Relaxed surfaces of Th2Ni6Ru2P (Amm2)

Miller indices refer to the conventional cell with roughly a = 4.0 Å, b = 16.6 Å, c = 5.0 Å. A slab's termination, or an adsorbate's site, needn't be the most stable one. Unless it was free, the lattice is the bulk crystal's, which may come from another functional.

A (010) slab (6 Ni, 1 P, 2 Ru and 2 Th atoms), relaxed in RPBE with the first 6 atoms held:
11
Lattice="3.978 0 0 0 4.945 0 0 0 22.2519" pbc="T T F"
Ru 1.989 2.328 6.6
Th 0 0.048 6.741
Ni 0 2.516 8.119
Ni 1.989 3.71 8.841
Ni 1.989 1.238 8.885
Ni 0 0.007 9.561
Ru 1.989 0.009 11.13
Th 0 2.501 11.154
Ni 0 0.073 12.971
P 1.989 1.089 13.212
Ni 1.989 3.345 13.234

A (010) slab (6 Ni, 1 P, 2 Ru and 2 Th atoms), relaxed in RPBE with the first 5 atoms held:
11
Lattice="3.978 0 0 0 4.945 0 0 0 22.2519" pbc="T T F"
P 1.989 1.086 6.529
Ni 1.989 3.327 6.517
Ni 0 0.062 6.763
Ru 1.989 4.935 8.586
Th 0 2.478 8.657
Ni 0 4.926 10.158
Ni 1.989 1.227 10.862
Ni 1.989 3.699 10.932
Ni 0 2.498 11.635
Th 0 0.037 13.002
Ru 1.989 2.299 13.157

A (010) slab with N added as an adsorbate (1 N, 12 Ni, 2 P, 4 Ru and 4 Th atoms), relaxed in RPBE with the first 10 atoms held:
23
Lattice="3.978 4.945 0 -3.978 4.945 0 0 0 22.2519" pbc="T T F"
Ni -1.989 3.327 6.517
Ni 1.989 3.327 6.517
P -1.989 6.031 6.529
P 1.989 6.031 6.529
Ni 0 0.062 6.763
Ni 0 5.007 6.763
Ru -1.989 4.935 8.586
Ru 1.989 4.935 8.586
Th 0 2.478 8.657
Th 0 7.423 8.657
Ni 0 4.901 10.148
Ni 0 9.885 10.145
Ni -2.032 3.681 10.944
Ni 2.032 3.681 10.944
Ni -1.947 6.141 10.909
Ni 1.947 6.141 10.909
Ni 0 2.444 11.401
Ni 0 7.372 11.756
Th 0 4.9 12.978
Th 0 9.84 12.972
Ru -1.718 2.394 13.217
Ru 1.718 2.394 13.217
N 0 2.419 14.037

A (010) slab with N added as an adsorbate (1 N, 12 Ni, 2 P, 4 Ru and 4 Th atoms), relaxed in RPBE with the first 10 atoms held:
23
Lattice="3.978 4.945 0 -3.978 4.945 0 0 0 22.2519" pbc="T T F"
Ni -1.989 3.327 6.517
Ni 1.989 3.327 6.517
P -1.989 6.031 6.529
P 1.989 6.031 6.529
Ni 0 0.062 6.763
Ni 0 5.007 6.763
Ru -1.989 4.935 8.586
Ru 1.989 4.935 8.586
Th 0 2.478 8.657
Th 0 7.423 8.657
Ni -0.001 4.908 10.185
Ni 0.001 9.853 10.185
Ni -1.989 3.672 10.934
Ni 1.989 3.678 10.881
Ni 1.989 6.141 10.867
Ni -1.989 6.158 10.855
Ni 0.009 2.443 11.636
Ni -0.009 7.388 11.636
Th -0.047 4.86 13.119
Ru 1.989 7.195 13.126
Ru -1.989 7.327 13.128
Th 0.047 9.805 13.119
N -1.989 5.788 14.155

A (010) slab (12 Ni, 2 P, 4 Ru and 4 Th atoms), relaxed in RPBE with the first 10 atoms held:
22
Lattice="3.978 4.945 0 -3.978 4.945 0 0 0 22.2519" pbc="T T F"
Ni -1.989 3.327 6.517
Ni 1.989 3.327 6.517
P -1.989 6.031 6.529
P 1.989 6.031 6.529
Ni 0 0.062 6.763
Ni 0 5.007 6.763
Ru -1.989 4.935 8.586
Ru 1.989 4.935 8.586
Th 0 2.478 8.657
Th 0 7.423 8.657
Ni 0 0.032 10.145
Ni 0 4.888 10.156
Ni -2.068 3.693 10.949
Ni 2.068 3.693 10.949
Ni -1.926 6.174 10.89
Ni 1.926 6.174 10.89
Ni 0 2.504 11.341
Ni 0 7.393 12.009
Th 0 0.102 13.002
Th 0 4.844 12.982
Ru -1.612 2.353 13.185
Ru 1.612 2.353 13.185
